Relaxed structures from a DFT study of one H atom on free-standing monolayer h-BN with a divacancy

They can include metastable forms, forms that only their symmetry keeps from distorting, and reference structures, such as a clean host or a free molecule. Many lattices were held, and may come from another functional. Learned potentials proposed many of the starting structures, and made any amorphous part.

A sheet (35 B, 1 H and 35 N atoms, net moment 1 μB), relaxed in r2SCAN+rVV10:
71
Lattice="14.9898 0 0 -7.4949 12.9816 0 0 0 14" pbc="T T F"
N 5.47 12.589 6.716
B 11.837 0.413 6.996
B 5.678 11.229 7.027
B 9.361 0.384 7.144
N 11.849 1.836 7.145
N 4.411 10.489 7.101
B 3.147 11.2 7.101
N 3.108 12.642 7.072
B 1.819 0.181 7.223
B 4.38 0.354 7.234
B 6.876 0.371 7.214
N 1.822 1.673 7.23
N 4.362 1.79 7.23
N 6.865 1.816 7.219
N 9.358 1.827 7.175
B 3.084 2.457 7.231
B 5.611 2.53 7.23
B 8.111 2.546 7.214
B 13.102 2.544 7.224
B 10.604 2.553 7.193
N 0.634 3.941 7.246
N 3.114 3.926 7.233
N -1.875 3.986 7.249
N 5.619 3.975 7.237
N 8.115 3.991 7.242
N 10.612 3.994 7.246
B 1.879 4.669 7.237
B 4.365 4.681 7.232
B 6.868 4.711 7.245
N 1.895 6.123 7.231
N 4.391 6.142 7.225
B 0.649 6.848 7.238
B 3.143 6.859 7.217
B 5.642 6.892 7.228
N 0.657 8.295 7.226
N 3.157 8.309 7.192
N 5.67 8.356 7.204
B -0.591 9.016 7.239
B 1.904 9.024 7.193
B 4.407 9.046 7.166
B 6.927 9.116 7.222
N -0.59 10.46 7.227
N 1.903 10.469 7.163
N 6.977 10.608 7.177
B -1.834 11.181 7.241
B 0.652 11.189 7.19
B 8.27 11.362 7.209
N -4.353 12.596 7.235
N -1.859 12.622 7.233
N 0.63 12.633 7.185
H 14.331 0.837 7.267
N -0.655 1.852 7.284
B 0.611 2.482 7.251
B -0.611 4.68 7.254
B 9.366 4.716 7.255
B 11.869 4.707 7.254
N -3.111 6.147 7.27
N -0.601 6.127 7.256
N 6.881 6.162 7.251
N 9.374 6.161 7.272
B -1.849 6.851 7.264
B 8.129 6.891 7.264
B 10.632 6.872 7.275
N -4.348 8.313 7.278
N -1.841 8.292 7.262
N 8.143 8.344 7.264
B -3.087 9.011 7.269
B 9.397 9.047 7.268
N -3.073 10.45 7.261
N -5.573 10.49 7.256
B -4.306 11.163 7.253

A sheet (35 B, 1 H and 35 N atoms, net moment 1 μB), relaxed in r2SCAN+rVV10:
71
Lattice="14.9898 0 0 -7.4949 12.9816 0 0 0 14" pbc="T T F"
B 1.94 0.358 0.025
B 4.383 0.364 0.022
B 6.866 0.369 0.014
B 9.357 0.375 0.004
B 11.867 0.391 0.004
N 1.825 1.745 0.029
N -0.686 1.819 0.031
N 4.346 1.797 0.026
N 6.844 1.811 0.016
N 9.335 1.818 0.002
N 11.817 1.831 0.004
B 0.532 2.474 0.03
B 3.091 2.509 0.028
B 5.601 2.532 0.022
B 8.097 2.536 0.009
B 10.589 2.54 0.003
B 13.089 2.508 0.017
N 0.599 3.946 0.028
N 3.095 3.949 0.03
N -1.901 3.977 0.016
N 5.596 3.973 0.025
N 8.092 3.982 0.012
N 10.587 3.987 0.006
B -0.648 4.676 0.022
B 1.838 4.674 0.029
B 4.346 4.689 0.028
B 6.848 4.7 0.02
B 9.347 4.7 0.01
B 11.848 4.69 0.012
N -3.138 6.139 0.016
N -0.636 6.129 0.023
N 1.86 6.125 0.027
N 4.358 6.138 0.028
N 6.852 6.148 0.022
N 9.348 6.147 0.016
B -1.881 6.846 0.019
B 0.612 6.849 0.024
B 3.107 6.86 0.026
B 5.606 6.872 0.026
B 8.103 6.863 0.02
B 10.608 6.85 0.016
N -4.376 8.298 0.018
N -1.877 8.293 0.02
N 0.62 8.296 0.021
N 3.12 8.307 0.023
N 5.622 8.326 0.025
N 8.111 8.318 0.021
B -3.118 9.005 0.019
B -0.625 9.014 0.019
B 1.869 9.026 0.019
B 6.868 9.049 0.022
B 9.37 9.003 0.019
B 4.366 9.052 0.021
N -5.604 10.465 0.018
N -3.115 10.452 0.019
N -0.626 10.459 0.017
N 1.869 10.467 0.013
N 4.377 10.489 0.015
N 6.896 10.527 0.02
B 8.154 11.121 0.019
B -4.342 11.161 0.02
B -1.863 11.179 0.018
B 0.625 11.187 0.013
B 3.121 11.204 0.01
B 5.618 11.283 0.013
H -6.713 12.53 0.025
N -4.371 12.601 0.022
N -1.881 12.621 0.019
N 0.609 12.629 0.009
N 3.1 12.639 0.004
N 5.577 12.666 0.004
